Relaxed structures: Fr2ScAgCl6

In Fr2ScAgCl6, one Cl atom in 18 was replaced by O or S. All runs used one cell of 30 atoms, in which the atoms and the lattice relaxed.

Fr2ScAgCl6 (I4/mmm), relaxed in r2SCAN:
{"group": "I4/mmm", "cell": {"a": 7.452, "c": 10.538}, "sites": [["Ag", "2a", 0, 0, 0], ["Cl", "4e", 0, 0, 0.2623], ["Cl", "8h", 0.2377, 0.2377, 0.5], ["Fr", "4d", 0, 0.5, 0.25], ["Sc", "2b", 0, 0, 0.5]]}

Fr2ScAgCl6 (I4/mmm), relaxed in PBEsol:
{"group": "I4/mmm", "cell": {"a": 7.336, "c": 10.373}, "sites": [["Ag", "2a", 0, 0, 0], ["Cl", "4e", 0, 0, 0.2607], ["Cl", "8h", 0.2393, 0.2393, 0.5], ["Fr", "4d", 0, 0.5, 0.25], ["Sc", "2b", 0, 0, 0.5]]}

Fr2ScAgCl6 (I4/mmm), relaxed in r2SCAN+D3(BJ):
{"group": "I4/mmm", "cell": {"a": 7.4, "c": 10.464}, "sites": [["Ag", "2a", 0, 0, 0], ["Cl", "4e", 0, 0, 0.2615], ["Cl", "8h", 0.2384, 0.2384, 0.5], ["Fr", "4d", 0, 0.5, 0.25], ["Sc", "2b", 0, 0, 0.5]]}

Fr2ScAgCl6 (I4/mmm), relaxed in r2SCAN0:
{"group": "I4/mmm", "cell": {"a": 7.446, "c": 10.535}, "sites": [["Ag", "2a", 0, 0, 0], ["Cl", "4e", 0, 0, 0.2632], ["Cl", "8h", 0.2369, 0.2369, 0.5], ["Fr", "4d", 0, 0.5, 0.25], ["Sc", "2b", 0, 0, 0.5]]}

O substituting for Cl in Fr2ScAgCl6 (I4/mmm), 1 in 18, spin-polarized, relaxed in r2SCAN:
30
Lattice="0 -5.2669 -5.2669 0 -5.2669 5.2669 -15.3534 -5.2669 0" pbc="T T T"
Cl -5.091 -5.267 -2.76
Cl -10.317 -10.534 -2.745
Fr -12.775 -7.9 -2.633
Fr -7.759 -7.9 -2.633
Fr -2.548 -7.9 -2.633
Cl -15.339 -10.534 -2.523
Cl -10.317 -13.279 0
Cl -15.339 -13.057 0
Sc -15.349 -10.534 0
Cl -12.911 -10.534 0
Ag -10.241 -10.534 0
Cl -7.558 -10.534 0
Sc -5.056 -10.534 0
Cl -2.574 -10.534 0
Cl -15.339 -8.011 0
Cl -5.091 -8.027 0
Cl -10.317 -7.789 0
Ag -14.68 -5.267 0
O -12.564 -5.267 0
Sc -10.736 -5.267 0
Cl -7.778 -5.267 0
Ag -5.252 -5.267 0
Cl -2.509 -5.267 0
Cl -5.091 -2.507 0
Cl -15.339 -10.534 2.523
Fr -12.775 -7.9 2.633
Fr -7.759 -7.9 2.633
Fr -2.548 -7.9 2.633
Cl -10.317 -10.534 2.745
Cl -5.091 -5.267 2.76

O substituting for Cl in Fr2ScAgCl6 (I4/mmm), 1 in 18, spin-polarized, relaxed in PBEsol:
30
Lattice="0 -5.18 -5.18 0 -5.18 5.18 -15.1579 -5.18 0" pbc="T T T"
Cl -10.165 -10.36 -2.673
Cl -5.022 -5.18 -2.698
Fr -12.622 -7.77 -2.59
Fr -7.649 -7.77 -2.59
Fr -2.515 -7.77 -2.59
Cl -0.003 -5.18 -2.496
Cl -10.165 -13.033 0
Cl -12.745 -10.36 0
Ag -10.115 -10.36 0
Cl -7.466 -10.36 0
Sc -4.983 -10.36 0
Cl -2.525 -10.36 0
Cl -5.022 -7.878 0
Cl -10.165 -7.687 0
Cl -0.003 -7.676 0
Ag -14.519 -5.18 0
O -12.404 -5.18 0
Sc -10.593 -5.18 0
Cl -7.669 -5.18 0
Ag -5.179 -5.18 0
Cl -2.51 -5.18 0
Sc -0.011 -5.18 0
Cl -0.003 -2.684 0
Cl -5.022 -2.482 0
Cl -0.003 -5.18 2.496
Fr -12.622 -7.77 2.59
Fr -7.649 -7.77 2.59
Fr -2.515 -7.77 2.59
Cl -10.165 -10.36 2.673
Cl -5.022 -5.18 2.698

O substituting for Cl in Fr2ScAgCl6 (I4/mmm), 1 in 18, spin-polarized, relaxed in r2SCAN+D3(BJ):
30
Lattice="0 -5.2275 -5.2275 0 -5.2275 5.2275 -15.2652 -5.2275 0" pbc="T T T"
Cl -10.255 -10.455 -2.715
Cl -5.057 -5.228 -2.731
Fr -12.706 -7.841 -2.614
Fr -7.709 -7.841 -2.614
Fr -2.534 -7.841 -2.614
Cl -15.259 -10.455 -2.514
Cl -10.255 -13.17 0
Cl -15.259 -12.969 0
Cl -12.838 -10.455 0
Ag -10.171 -10.455 0
Cl -7.508 -10.455 0
Sc -5.017 -10.455 0
Cl -2.538 -10.455 0
Cl -5.057 -7.959 0
Cl -15.259 -7.941 0
Cl -10.255 -7.74 0
Ag -14.617 -5.228 0
O -12.499 -5.228 0
Sc -10.671 -5.228 0
Cl -7.744 -5.228 0
Ag -5.221 -5.228 0
Cl -2.504 -5.228 0
Sc 0 -5.228 0
Cl -5.057 -2.496 0
Cl -15.259 -10.455 2.514
Fr -12.706 -7.841 2.614
Fr -7.709 -7.841 2.614
Fr -2.534 -7.841 2.614
Cl -10.255 -10.455 2.715
Cl -5.057 -5.228 2.731

S substituting for Cl in Fr2ScAgCl6 (I4/mmm), 1 in 18, spin-polarized, relaxed in r2SCAN:
30
Lattice="0 -5.3011 -5.3011 0 -5.3011 5.3011 -15.649 -5.3011 0" pbc="T T T"
Cl -10.463 -10.602 -2.79
Cl -5.199 -5.301 -2.797
Fr -13.073 -7.952 -2.651
Fr -7.818 -7.952 -2.651
Fr -2.607 -7.952 -2.651
Cl -0.037 -5.301 -2.493
Cl -10.463 -13.392 0
Cl -13.159 -10.602 0
Ag -10.417 -10.602 0
Cl -7.7 -10.602 0
Sc -5.168 -10.602 0
Cl -2.657 -10.602 0
Cl -5.199 -8.098 0
Cl -10.463 -7.812 0
Cl -0.037 -7.794 0
Ag -15.45 -5.301 0
S -12.977 -5.301 0
Sc -10.427 -5.301 0
Cl -7.917 -5.301 0
Ag -5.221 -5.301 0
Cl -2.528 -5.301 0
Sc -0.026 -5.301 0
Cl -0.037 -2.808 0
Cl -5.199 -2.505 0
Cl -0.037 -5.301 2.493
Fr -13.073 -7.952 2.651
Fr -7.818 -7.952 2.651
Fr -2.607 -7.952 2.651
Cl -10.463 -10.602 2.79
Cl -5.199 -5.301 2.797

S substituting for Cl in Fr2ScAgCl6 (I4/mmm), 1 in 18, spin-polarized, relaxed in PBEsol:
30
Lattice="0 -5.2101 -5.2101 0 -5.2101 5.2101 -15.3655 -5.2101 0" pbc="T T T"
Cl -10.261 -10.42 -2.715
Cl -5.093 -5.21 -2.732
Fr -12.827 -7.815 -2.605
Fr -7.681 -7.815 -2.605
Fr -2.559 -7.815 -2.605
Cl -0.048 -5.21 -2.473
Cl -10.261 -13.135 0
Cl -12.913 -10.42 0
Ag -10.218 -10.42 0
Cl -7.555 -10.42 0
Sc -5.068 -10.42 0
Cl -2.558 -10.42 0
Cl -5.093 -7.942 0
Cl -10.261 -7.706 0
Cl -0.048 -7.683 0
Ag -15.188 -5.21 0
S -12.776 -5.21 0
Sc -10.284 -5.21 0
Cl -7.77 -5.21 0
Ag -5.149 -5.21 0
Cl -2.51 -5.21 0
Sc -0.025 -5.21 0
Cl -0.048 -2.737 0
Cl -5.093 -2.478 0
Cl -0.048 -5.21 2.473
Fr -12.827 -7.815 2.605
Fr -7.681 -7.815 2.605
Fr -2.559 -7.815 2.605
Cl -10.261 -10.42 2.715
Cl -5.093 -5.21 2.732

S substituting for Cl in Fr2ScAgCl6 (I4/mmm), 1 in 18, spin-polarized, relaxed in r2SCAN+D3(BJ):
30
Lattice="0 -5.2596 -5.2596 0 -5.2596 5.2596 -15.557 -5.2596 0" pbc="T T T"
Cl -10.4 -10.519 -2.756
Cl -5.171 -5.26 -2.766
Fr -12.997 -7.889 -2.63
Fr -7.771 -7.889 -2.63
Fr -2.593 -7.889 -2.63
Cl -0.038 -5.26 -2.485
Cl -10.4 -13.275 0
Cl -13.076 -10.519 0
Ag -10.354 -10.519 0
Cl -7.656 -10.519 0
Sc -5.139 -10.519 0
Cl -2.637 -10.519 0
Cl -5.171 -8.026 0
Cl -10.4 -7.763 0
Cl -0.038 -7.745 0
Ag -15.367 -5.26 0
S -12.9 -5.26 0
Sc -10.364 -5.26 0
Cl -7.866 -5.26 0
Ag -5.187 -5.26 0
Cl -2.515 -5.26 0
Sc -0.023 -5.26 0
Cl -0.038 -2.775 0
Cl -5.171 -2.494 0
Cl -0.038 -5.26 2.485
Fr -12.997 -7.889 2.63
Fr -7.771 -7.889 2.63
Fr -2.593 -7.889 2.63
Cl -10.4 -10.519 2.756
Cl -5.171 -5.26 2.766

S substituting for Cl in Fr2ScAgCl6 (I4/mmm), 1 in 18, spin-polarized, relaxed in r2SCAN0 (doubtful: the run may have ended in a false, metastable or unconverged electronic or spin state):
30
Lattice="0 -5.2863 -5.2863 0 -5.2863 5.2863 -15.7001 -5.2863 0" pbc="T T T"
Cl -10.49 -10.573 -2.789
Cl -5.226 -5.286 -2.793
Fr -13.114 -7.929 -2.643
Fr -7.84 -7.929 -2.643
Fr -2.616 -7.929 -2.643
Cl -0.028 -5.286 -2.485
Cl -10.49 -13.362 0
Cl -13.212 -10.573 0
Ag -10.455 -10.573 0
Cl -7.712 -10.573 0
Sc -5.199 -10.573 0
Cl -2.704 -10.573 0
Cl -5.226 -8.079 0
Cl -10.49 -7.783 0
Cl -0.028 -7.771 0
Ag -15.535 -5.286 0
S -13.011 -5.286 0
Sc -10.448 -5.286 0
Cl -7.956 -5.286 0
Ag -5.223 -5.286 0
Cl -2.512 -5.286 0
Sc -0.017 -5.286 0
Cl -0.028 -2.801 0
Cl -5.226 -2.493 0
Cl -0.028 -5.286 2.485
Fr -13.114 -7.929 2.643
Fr -7.84 -7.929 2.643
Fr -2.616 -7.929 2.643
Cl -10.49 -10.573 2.789
Cl -5.226 -5.286 2.793
